Relaxed structures from a DFT study of an O vacancy near the interface of amorphous Al2O3 on amorphous InGaZnO4

They can include metastable forms and reference structures, such as a clean host or a free molecule. Learned potentials proposed many of the starting structures, and made any amorphous part.

A periodic cell (Al52Ga20In20O157Zn20, charge +2), relaxed in HSE06:
269
Lattice="11 0 0 0 11 0 0 0 25.6374" pbc="T T T"
O 7.556 9.449 0.233
O 0.251 9.9 0.233
Ga 8.313 3.744 0.304
In 2.595 3.932 0.506
Zn 6.93 0.216 0.719
Zn 3.543 0.534 0.698
O 5.69 7.189 0.687
In 9.39 9.065 1.024
Ga 5.691 5.299 1.083
In 10.949 6.121 1.136
In 3.574 7.494 1.109
O 1.39 7.704 1.147
O 5.822 3.215 1.18
O 8.99 5.292 1.151
O 3.836 5.371 1.352
O 9.089 2.662 1.615
Zn 10.998 2.897 1.631
O 0.381 0.956 1.734
O 3.064 2.181 1.719
O 3.289 9.875 1.727
Zn 1.417 9.64 1.821
O 0.937 4.485 2.206
O 5.777 0.285 2.408
O 8.716 10.586 2.449
O 9.633 7.529 2.512
Ga 5.678 2.115 2.568
O 6.371 5.562 2.889
Ga 10.278 0.324 3.036
Zn 8.413 5.845 2.962
O 4.266 7.704 3.132
Ga 2.775 2.051 3.511
Zn 8.734 2.899 3.462
O 0.321 9.738 3.459
In 4.196 9.904 3.586
O 7.048 2.129 3.841
O 1.053 6.718 3.772
O 4.536 2.722 3.917
Ga 10.71 7.969 3.932
Zn 4.954 4.716 3.981
Ga 1.388 4.894 3.982
In 7.304 10.93 4.127
Zn 2.865 7.128 4.332
O 9.998 1.487 4.435
O 1.546 3.042 4.415
O 9.337 4.476 4.388
In 5.967 7.346 4.351
O 2.87 0.464 4.456
O 5.949 9.413 4.539
O 3.193 5.187 4.678
O 7.885 6.921 4.96
Zn 1.44 10.106 5.017
O 2.909 8.875 5.141
Zn 10.821 3.217 5.445
Ga 5.777 2.49 5.453
O 8.672 10.122 5.502
O 6.142 4.307 5.577
O 10.601 8.165 5.722
O 6.578 0.951 5.98
O 0.854 4.947 6.003
In 8.176 5.072 5.992
O 4.972 6.841 6.202
In 9.717 0.625 6.427
In 2.733 4.059 6.489
In 8.63 8.282 6.541
Zn 2.817 0.927 6.581
O 4.204 2.453 6.572
Zn 0.265 6.616 6.742
O 0.7 10.79 6.667
O 9.748 2.693 7.016
In 3.832 8.375 6.955
O 1.664 2.459 7.262
O 4.128 10.502 7.263
O 9.363 6.373 7.357
Zn 5.567 5.399 7.51
O 1.689 7.801 7.599
In 6.428 10.808 7.643
O 7.014 8.792 7.767
O 7.397 4.512 7.851
Ga 0.744 9.401 7.878
O 8.432 0.543 8.132
Ga 4.354 2.517 8.466
O 3.993 4.342 8.472
In 8.056 2.639 8.569
In 0.217 3.088 8.625
O 10.031 9.202 8.589
O 6.065 2.004 8.817
Zn 8.613 5.561 9.013
O 4.129 8.457 9.048
Ga 3.901 10.348 9.162
O 3.437 1.187 9.342
O 5.64 6.172 9.324
O 1.908 9.876 9.291
O 9.47 3.868 9.632
Zn 2.182 7.858 9.595
In 6.231 8.16 9.639
O 10.945 1.297 9.66
O 5.778 10.397 9.695
O 1.5 4.143 9.893
In 9.387 0.028 9.958
Zn 1.658 0.6 10.079
Ga 9.792 8.05 10.06
O 0.313 7.109 10.229
O 8.2 7.104 10.17
Ga 4.323 5.319 10.326
Zn 6.22 1.153 10.609
O 8.14 1.585 10.609
O 2.974 6.601 10.824
O 9.658 9.455 11.285
Ga 2.067 3.141 11.351
In 1.036 5.675 11.454
In 9.382 2.903 11.679
O 3.594 4.109 11.667
O 2.067 1.396 11.755
O 5.391 6.035 11.941
Zn 7.455 6.242 11.929
O 5.869 8.571 11.948
O 3.357 9.425 11.884
Ga 4.213 7.606 11.983
O 0.31 3.704 12.163
O 5.317 1.226 12.258
O 8.291 4.557 12.352
Zn 4.957 10.377 12.507
O 10.148 1.207 12.822
O 8.279 7.739 13.147
Ga 9.777 8.898 13.057
Ga 0.946 1.148 13.176
Zn 4.474 4.897 13.297
O 0.544 8.22 13.324
Ga 2.289 9.1 13.37
O 0.831 5.596 13.548
O 3.267 7.36 13.511
Ga 5.993 2.058 13.71
Ga 6.692 8.448 13.74
O 7.832 2.213 13.831
O 5.965 3.876 13.922
Al 7.861 4.07 14.01
O 1.493 10.667 14.027
Al 0.245 4.013 14.096
O 6.267 10.19 14.098
O 1.244 2.564 14.258
O 9.529 9.924 14.537
Al 0.726 6.961 14.603
O 9.572 3.878 14.744
In 9.284 1.045 14.798
O 7.527 5.568 14.997
O 3.164 9.214 15.118
O 5.782 7.591 15.204
O 4.177 5.665 15.258
Al 3.699 7.489 15.323
O 5.37 1.46 15.385
O 10.24 7.203 15.495
O 2.024 6.763 15.733
Al 6.208 10.924 15.7
Al 5.883 5.666 15.777
Al 2.006 10.38 15.765
O 3.147 3.397 15.86
O 0.758 4.278 15.985
Al 8.69 6.469 16.023
Al 9.877 8.942 15.976
Al 1.485 2.513 16.064
Al 2.531 5.046 16.087
O 7.86 0.277 16.237
O 2.294 0.984 16.326
O 10.593 1.897 16.316
O 8.258 8.225 16.349
Al 4.652 2.745 16.446
O 0.476 9.618 16.413
Al 9.872 3.562 16.614
O 5.808 4.088 16.738
O 5.565 9.724 16.805
Al 6.574 8.201 16.925
O 8.139 2.789 17.188
O 8.991 5.123 17.152
O 6.716 6.37 17.327
O 3.995 7.625 17.288
Al 7.344 4.31 17.588
O 2.743 10.118 17.672
Al 7.946 1.145 17.778
Al 4.219 9.273 17.848
O 2.549 5.2 17.856
O 4.333 1.921 17.951
O 1.565 2.576 18.053
Al 0.985 9.553 18.136
Al 2.665 1.042 18.163
Al 2.768 6.858 18.351
O 10.365 3.497 18.46
O 1.407 7.919 18.589
O 6.531 0.534 18.652
O 9.385 0.813 18.744
Al 10.943 1.794 18.705
Al 1.205 4.295 18.67
O 6.779 8.472 18.707
O 10.242 9.083 18.658
O 0.924 0.205 18.848
O 0.16 5.721 18.933
Al 7.241 6.755 19.132
Al 9.495 5.02 19.217
O 7.505 4.712 19.304
O 8.978 6.798 19.315
Al 10.722 7.417 19.311
Al 5.155 1.493 19.487
O 4.579 9.326 19.63
Al 9.51 10.311 19.684
Al 6.412 9.946 19.791
O 3.371 0.862 19.891
O 3.503 6.717 19.955
O 5.992 6.365 20.343
O 1.932 4.223 20.362
O 0.495 1.914 20.472
O 6.009 2.789 20.477
O 8.015 10.179 20.517
Al 1.01 0.19 20.748
Al 4.883 7.744 20.745
Al 6.184 4.608 20.794
O 5.596 0.333 20.886
O 2.091 9.743 20.869
O 9.793 4.678 20.951
O 0.12 7.46 21.037
Al 3.789 10.451 20.957
Al 2.987 5.468 21.079
O 10.462 10.399 21.115
Al 1.343 2.996 21.503
O 6.233 8.767 21.452
O 4.411 4.57 21.672
Al 6.614 1.647 21.835
Al 0.078 5.763 21.821
Al 1.682 8.155 21.785
O 3.643 8.22 22.016
Al 7.611 9.614 22.14
O 1.85 6.268 22.163
O 8.274 2.338 22.271
O 7.205 4.844 22.318
Al 8.889 4.186 22.4
O 2.72 2.442 22.528
O 1.028 0.46 22.56
O 0.467 3.972 22.649
O 3.893 10.922 22.772
Al 4.168 3.356 22.936
Al 10.629 10.236 22.889
O 7.01 0.097 23.023
O 9.076 9.068 23.001
O 9.8 5.917 23.096
O 5.621 2.368 23.155
Al 2.497 0.837 23.328
O 0.787 8.846 23.29
Al 6.599 5.746 23.724
O 5.055 6.449 23.663
Al 4.157 7.908 23.652
Al 9.294 7.447 23.755
Al 5.372 10.828 23.754
Al 8.702 1.708 23.883
O 10.009 0.532 24.197
O 9.333 3.531 24.225
O 7.603 7.146 24.214
Al 0.12 3.919 24.335
O 5.372 9.122 24.256
O 4.073 3.458 24.708
O 2.852 8.059 24.81
O 2.154 0.516 24.988
Al 5.725 2.619 25.039
Al 1.054 8.384 25.018
O 6.714 4.612 25.133
O 7.51 1.949 25.201
O 1.016 5.12 25.235
O 10.279 7.642 25.231
Al 6.547 8.191 25.197
O 5.207 0.787 25.265
O 0.61 2.57 25.358
Al 0.44 0.739 25.494

A periodic cell (Al52Ga20In20O157Zn20), relaxed in HSE06:
269
Lattice="11 0 0 0 11 0 0 0 25.6374" pbc="T T T"
O 7.561 9.477 0.219
O 0.253 9.92 0.235
Ga 8.284 3.765 0.307
In 2.568 3.969 0.471
O 5.67 7.216 0.64
Zn 6.904 0.243 0.673
Zn 3.523 0.57 0.658
Ga 5.669 5.326 1.05
O 8.947 5.349 1.07
In 10.922 6.15 1.143
In 3.546 7.527 1.075
O 1.369 7.721 1.118
In 9.391 9.095 1.052
O 5.835 3.233 1.177
O 3.818 5.405 1.278
O 3.041 2.24 1.622
O 9.061 2.702 1.619
Zn 10.974 2.905 1.625
O 3.316 9.831 1.56
O 0.364 0.971 1.729
Zn 1.44 9.652 1.844
O 0.874 4.511 2.203
O 5.799 0.327 2.333
O 9.654 7.555 2.516
O 8.779 10.583 2.485
Ga 5.803 2.144 2.596
O 6.338 5.596 2.835
Zn 8.409 5.828 2.928
Ga 10.349 0.295 3.094
O 4.213 7.735 3.09
Ga 2.829 2.052 3.419
In 4.243 9.916 3.438
Zn 8.842 2.872 3.527
O 0.406 9.747 3.523
O 1.059 6.764 3.772
O 7.144 2.082 3.866
O 4.575 2.689 3.903
Zn 4.928 4.713 3.946
Ga 1.315 4.912 3.984
Ga 10.721 8.008 3.968
O 2.873 0.37 4.076
O 9.258 4.578 4.249
In 5.972 7.358 4.239
In 7.331 10.942 4.156
O 1.641 3.036 4.362
Zn 2.858 7.183 4.379
O 5.986 9.412 4.382
O 10.094 1.46 4.495
O 3.167 5.228 4.579
O 7.845 6.927 4.961
Zn 1.61 10.296 5.098
O 2.979 8.93 5.209
Ga 5.688 2.473 5.543
O 6.119 4.289 5.477
O 8.692 10.081 5.483
Zn 0.14 2.883 5.659
O 10.527 8.088 5.757
O 0.781 4.879 5.901
In 8.175 5.027 5.926
O 6.438 0.873 5.974
O 5.052 6.972 6.108
In 2.744 4.056 6.377
In 9.727 0.502 6.515
In 8.547 8.245 6.539
O 4.221 2.489 6.744
Zn 0.153 6.51 6.698
O 0.682 10.664 6.742
In 3.911 8.44 6.978
O 9.737 2.569 7.053
O 1.51 2.478 7.189
Zn 5.592 5.53 7.348
O 9.253 6.324 7.375
Zn 2.926 1.123 7.493
O 1.689 7.654 7.604
O 7.354 4.354 7.718
O 4.055 10.501 7.701
O 6.981 8.886 7.81
In 6.235 10.899 7.778
O 3.871 4.785 7.935
Ga 0.804 9.27 7.942
O 8.359 0.41 8.158
In 8.07 2.54 8.524
In 0.164 3.031 8.746
Ga 4.571 3.122 8.685
O 10.13 9.046 8.714
O 6.065 1.93 8.773
Zn 8.355 5.516 9.012
O 4.213 8.141 9.035
O 6.098 6.101 9.277
O 1.945 9.841 9.345
O 3.381 1.82 9.438
Zn 2.296 7.088 9.363
O 10.857 1.133 9.558
O 9.359 3.795 9.638
Ga 3.812 9.846 9.647
In 6.392 8.113 9.66
O 1.561 3.95 9.933
O 5.652 10.302 9.958
In 9.319 10.857 9.967
Zn 1.475 0.427 10.191
Ga 10.062 7.864 10.189
O 8.38 7.07 10.283
Ga 4.877 5.085 10.351
O 0.539 6.838 10.388
Zn 6.139 1.215 10.602
O 8.09 1.425 10.651
O 3.315 6.294 10.746
Ga 2.758 2.85 10.9
O 9.815 9.356 11.337
In 1.28 5.248 11.613
O 2.041 1.349 11.689
In 9.224 2.815 11.711
O 3.453 9.409 11.671
Ga 4.31 7.369 11.934
O 5.516 5.84 12.031
Zn 7.618 6.23 11.997
O 5.918 8.406 11.996
O 5.243 1.213 12.268
O 10.931 3.727 12.286
O 3.013 4.046 12.252
O 8.115 4.453 12.408
Zn 5.121 10.286 12.377
O 10.123 1.087 12.848
Ga 0.939 1.238 13.111
Ga 9.836 8.911 13.127
O 8.344 7.718 13.242
Ga 2.353 9.115 13.255
Zn 4.377 4.734 13.368
O 3.309 7.422 13.441
O 0.598 8.242 13.386
Ga 5.959 1.987 13.731
O 0.846 5.534 13.69
Ga 6.726 8.388 13.786
O 7.8 2.149 13.853
O 1.582 10.707 13.902
O 5.892 3.786 14.06
Al 0.091 3.987 14.065
Al 7.775 4.011 14.076
O 6.303 10.152 14.074
O 1.054 2.537 14.346
Al 0.725 6.965 14.625
O 9.526 9.893 14.625
In 9.311 1.018 14.823
O 9.476 3.855 14.852
O 7.478 5.545 15.034
O 3.189 9.232 15.067
O 5.765 7.573 15.224
O 4.14 5.675 15.257
Al 3.696 7.503 15.294
O 5.325 1.4 15.401
O 10.25 7.188 15.553
O 2.032 6.796 15.749
Al 2.003 10.399 15.651
Al 6.211 10.89 15.682
O 3.099 3.394 15.84
Al 5.832 5.65 15.802
Al 8.689 6.441 16.008
Al 1.432 2.516 16.097
O 0.696 4.259 16.137
Al 2.477 5.048 16.07
Al 9.878 8.917 16.073
O 7.841 0.281 16.244
O 2.248 0.976 16.307
Al 4.612 2.734 16.42
O 8.232 8.178 16.365
O 0.52 9.611 16.361
O 10.541 1.868 16.452
Al 9.841 3.568 16.668
O 5.749 4.081 16.776
O 5.572 9.706 16.796
Al 6.547 8.167 16.936
O 8.083 2.803 17.239
O 8.945 5.134 17.197
O 3.993 7.641 17.283
O 6.646 6.347 17.369
Al 7.288 4.327 17.615
O 2.76 10.138 17.677
Al 7.907 1.148 17.782
O 2.547 5.207 17.846
Al 4.222 9.283 17.839
O 4.301 1.914 17.934
Al 2.645 1.032 18.142
O 1.552 2.562 18.06
Al 1.014 9.563 18.076
Al 2.757 6.868 18.323
O 10.331 3.499 18.498
O 10.203 9.077 18.532
O 6.493 0.524 18.648
Al 10.902 1.779 18.639
Al 1.162 4.302 18.602
O 1.393 7.933 18.57
O 9.34 0.8 18.746
O 6.756 8.468 18.713
O 0.889 0.189 18.817
O 0.125 5.739 18.877
Al 7.215 6.756 19.148
Al 9.469 5.037 19.209
O 7.473 4.729 19.331
O 8.953 6.819 19.332
Al 10.705 7.424 19.27
Al 5.121 1.492 19.474
O 4.564 9.332 19.624
Al 9.49 10.284 19.637
Al 6.389 9.948 19.786
O 3.345 0.863 19.883
O 3.476 6.731 19.94
O 1.874 4.243 20.327
O 0.46 1.903 20.437
O 5.96 6.376 20.355
O 5.984 2.792 20.454
O 8.003 10.161 20.494
Al 0.981 0.188 20.709
Al 4.856 7.753 20.739
Al 6.153 4.613 20.787
O 2.067 9.747 20.844
O 5.574 0.34 20.878
O 9.773 4.701 20.942
Al 3.76 10.449 20.945
Al 2.95 5.469 21.044
O 0.108 7.47 20.997
O 10.45 10.357 21.067
O 6.209 8.777 21.445
Al 1.295 3.004 21.46
O 4.373 4.565 21.632
Al 6.594 1.657 21.815
Al 0.058 5.779 21.805
Al 1.66 8.168 21.767
O 3.619 8.251 21.997
O 1.829 6.28 22.141
Al 7.59 9.621 22.125
O 8.255 2.346 22.246
O 7.182 4.853 22.303
Al 8.866 4.199 22.386
O 0.992 0.461 22.52
O 2.683 2.454 22.49
O 0.442 3.978 22.631
O 3.858 10.937 22.75
Al 4.138 3.359 22.907
Al 10.603 10.241 22.859
O 6.988 0.106 22.998
O 9.055 9.08 22.979
O 5.599 2.384 23.124
O 9.785 5.945 23.081
Al 2.455 0.853 23.293
O 0.757 8.855 23.268
O 5.029 6.461 23.594
Al 4.139 7.923 23.631
Al 6.573 5.766 23.702
Al 5.344 10.848 23.724
Al 9.275 7.467 23.754
Al 8.691 1.731 23.865
O 9.985 0.538 24.168
O 9.3 3.552 24.193
O 7.575 7.17 24.186
O 5.357 9.141 24.23
Al 0.086 3.933 24.32
O 4.053 3.48 24.672
O 2.819 8.054 24.76
O 2.12 0.548 24.951
Al 5.705 2.649 25.022
Al 1.031 8.407 25.01
O 6.674 4.621 25.096
O 5.184 0.818 25.217
O 7.493 1.968 25.174
O 0.98 5.134 25.22
O 10.254 7.676 25.22
Al 6.544 8.229 25.182
O 0.551 2.577 25.337
Al 0.417 0.75 25.495

A periodic cell (Al52Ga20In20O157Zn20), relaxed in HSE06:
269
Lattice="11 0 0 0 11 0 0 0 25.6374" pbc="T T T"
O 7.577 9.456 0.217
O 0.26 9.896 0.228
Ga 8.299 3.736 0.305
In 2.581 3.937 0.491
Zn 6.906 0.216 0.646
O 5.699 7.189 0.647
Zn 3.539 0.531 0.66
In 9.403 9.059 1.048
Ga 5.685 5.303 1.07
O 8.984 5.306 1.08
In 10.954 6.118 1.145
In 3.577 7.509 1.06
O 1.387 7.697 1.109
O 5.838 3.206 1.172
O 3.833 5.388 1.281
O 3.054 2.191 1.636
O 9.063 2.664 1.624
Zn 10.973 2.869 1.616
O 3.337 9.797 1.583
O 0.379 0.94 1.725
Zn 1.457 9.628 1.818
O 0.915 4.45 2.181
O 5.812 0.263 2.322
O 9.651 7.512 2.514
O 8.802 10.537 2.498
Ga 5.805 2.083 2.56
O 6.375 5.552 2.86
Zn 8.434 5.777 2.931
Ga 10.368 0.271 3.089
O 4.296 7.687 3.075
Ga 2.842 1.996 3.434
Zn 8.84 2.833 3.533
O 0.406 9.698 3.485
In 4.268 9.86 3.465
O 1.066 6.691 3.692
O 7.146 2.023 3.834
O 4.599 2.642 3.874
Ga 10.744 7.946 3.942
Zn 5.001 4.652 3.983
Ga 1.349 4.849 3.962
O 2.896 0.323 4.133
In 7.383 10.879 4.146
O 9.287 4.529 4.267
Zn 2.881 7.091 4.257
In 6.002 7.311 4.312
O 1.643 2.983 4.369
O 6.015 9.373 4.43
O 10.106 1.431 4.492
O 3.212 5.156 4.559
O 7.884 6.89 5.016
Zn 1.598 10.137 5.032
O 2.967 8.798 5.129
Ga 5.721 2.378 5.486
O 6.167 4.182 5.534
O 8.739 10.055 5.532
Zn 0.124 2.94 5.681
O 10.623 8.087 5.732
O 0.857 4.896 5.881
O 6.589 0.864 5.979
In 8.233 4.996 5.96
O 5.041 6.799 6.147
In 2.785 4.008 6.359
In 9.765 0.526 6.51
O 4.141 2.279 6.559
In 8.661 8.204 6.581
Zn 0.285 6.53 6.725
O 0.824 10.717 6.726
In 3.853 8.269 6.941
O 9.732 2.583 7.046
Zn 2.716 0.894 7.089
O 1.499 2.514 7.185
O 4.148 10.366 7.301
Zn 5.624 5.372 7.439
O 9.4 6.289 7.372
O 1.722 7.695 7.628
In 6.382 10.759 7.672
O 7.435 4.429 7.793
O 7.052 8.758 7.812
O 3.975 4.42 8.033
Ga 0.823 9.315 7.955
O 8.421 0.413 8.171
Ga 4.394 2.65 8.481
In 8.087 2.551 8.525
O 10.129 9.058 8.662
O 6.067 1.952 8.758
In 0.258 3.014 8.825
Zn 8.583 5.489 9.022
O 4.191 8.301 9.032
O 3.355 1.163 9.097
Ga 3.889 10.189 9.198
O 5.85 6.041 9.331
O 1.983 9.786 9.37
O 10.997 1.069 9.518
O 9.442 3.771 9.644
Zn 2.241 7.566 9.592
In 6.279 8.066 9.647
O 5.713 10.357 9.757
O 1.664 3.949 9.989
In 9.399 10.918 9.997
Zn 1.705 0.545 10.171
O 8.308 7.036 10.221
Ga 9.965 7.897 10.161
Ga 4.63 5.148 10.415
O 0.464 6.921 10.405
Zn 6.194 1.146 10.574
O 8.119 1.476 10.607
O 3.191 6.42 10.795
Ga 3.018 3.137 11.081
O 9.73 9.361 11.322
In 1.197 5.325 11.619
O 2.227 1.543 11.673
In 9.194 2.838 11.758
O 3.393 9.377 11.846
O 5.425 5.91 12.05
Zn 7.504 6.254 11.975
Ga 4.224 7.493 11.984
O 5.889 8.469 11.955
O 5.273 1.227 12.229
O 10.929 3.721 12.271
O 8.107 4.512 12.405
Zn 4.98 10.333 12.446
O 2.837 4.248 12.533
O 10.182 1.108 12.788
Ga 1.015 1.347 13.033
Ga 9.792 8.93 13.122
O 8.297 7.747 13.219
Ga 2.295 9.131 13.333
O 0.552 8.3 13.445
Zn 4.345 4.886 13.465
O 3.271 7.383 13.528
Ga 5.959 2.034 13.698
O 0.613 5.628 13.67
O 7.812 2.182 13.781
Ga 6.685 8.43 13.762
O 1.578 10.799 13.889
O 5.884 3.831 14.036
Al 0.056 4.018 14.049
Al 7.761 4.062 14.073
O 6.246 10.184 14.073
O 1.014 2.57 14.356
O 9.49 9.939 14.607
Al 0.665 7.002 14.67
In 9.345 1.067 14.783
O 9.452 3.84 14.856
O 7.474 5.584 15.05
O 3.112 9.251 15.119
O 5.749 7.614 15.23
Al 3.653 7.525 15.336
O 5.328 1.45 15.376
O 4.136 5.711 15.359
O 10.214 7.25 15.621
Al 1.951 10.469 15.636
Al 6.2 10.933 15.675
Al 5.837 5.697 15.835
O 1.989 6.79 15.769
O 3.087 3.42 15.855
Al 1.416 2.545 16.102
Al 2.466 5.065 16.109
Al 8.651 6.498 16.058
Al 9.838 8.984 16.077
O 7.838 0.326 16.217
O 0.682 4.283 16.163
O 2.25 1.016 16.319
Al 4.611 2.767 16.416
O 8.196 8.249 16.373
O 0.479 9.687 16.367
O 10.538 1.886 16.459
Al 9.837 3.587 16.673
O 5.757 4.107 16.782
O 5.546 9.759 16.8
Al 6.518 8.22 16.936
O 8.086 2.819 17.247
O 8.936 5.155 17.206
O 3.972 7.681 17.3
O 6.657 6.395 17.372
Al 7.292 4.331 17.625
O 2.74 10.182 17.712
Al 7.91 1.162 17.771
Al 4.2 9.328 17.848
O 4.308 1.939 17.93
O 2.542 5.228 17.877
O 1.545 2.583 18.078
Al 0.998 9.598 18.076
Al 2.644 1.065 18.15
Al 2.74 6.896 18.336
O 10.323 3.519 18.508
O 10.191 9.101 18.541
O 6.498 0.545 18.649
Al 1.148 4.322 18.613
O 1.379 7.964 18.567
Al 10.894 1.8 18.654
O 6.735 8.499 18.718
O 0.869 0.21 18.84
O 9.332 0.821 18.752
O 0.117 5.762 18.884
Al 9.461 5.061 19.21
Al 7.206 6.788 19.15
O 7.465 4.754 19.335
O 8.944 6.845 19.335
Al 10.698 7.449 19.27
Al 5.128 1.519 19.47
O 4.556 9.361 19.634
Al 9.488 10.307 19.645
Al 6.386 9.976 19.789
O 3.349 0.901 19.889
O 3.466 6.755 19.948
O 1.867 4.26 20.338
O 5.955 6.397 20.36
O 0.449 1.917 20.456
O 5.988 2.814 20.456
O 8.001 10.173 20.499
Al 0.971 0.201 20.722
Al 4.85 7.776 20.738
Al 6.157 4.633 20.79
O 5.578 0.365 20.88
O 9.771 4.715 20.939
O 2.072 9.767 20.856
Al 3.758 10.484 20.939
Al 2.949 5.483 21.048
O 0.112 7.482 20.997
O 10.444 10.366 21.08
Al 1.3 3.013 21.466
O 6.201 8.796 21.456
O 4.372 4.577 21.639
Al 6.599 1.673 21.812
Al 0.06 5.786 21.799
Al 1.667 8.175 21.767
O 3.617 8.245 22.006
O 1.826 6.285 22.149
Al 7.596 9.625 22.125
O 8.263 2.349 22.244
O 7.189 4.855 22.307
Al 8.878 4.204 22.388
O 0.992 0.463 22.536
O 2.684 2.458 22.499
O 0.433 3.978 22.632
O 3.865 10.941 22.749
Al 4.14 3.365 22.91
Al 10.605 10.234 22.866
O 6.997 0.11 23.002
O 9.056 9.072 22.983
O 5.606 2.395 23.124
O 9.788 5.939 23.079
Al 2.461 0.852 23.3
O 0.761 8.851 23.27
O 5.039 6.454 23.616
Al 4.149 7.916 23.63
Al 6.582 5.754 23.715
Al 5.352 10.837 23.716
Al 9.282 7.459 23.753
Al 8.694 1.718 23.858
O 9.985 0.522 24.174
O 9.31 3.539 24.2
O 7.587 7.155 24.191
O 5.366 9.133 24.239
Al 0.097 3.915 24.323
O 4.057 3.467 24.678
O 2.832 8.05 24.761
O 2.134 0.523 24.957
Al 5.711 2.641 25.017
Al 1.04 8.385 25.003
O 6.688 4.606 25.108
O 5.192 0.804 25.212
O 7.5 1.952 25.172
O 1 5.11 25.22
O 10.266 7.651 25.221
Al 6.554 8.211 25.182
O 0.56 2.552 25.333
Al 0.425 0.727 25.488
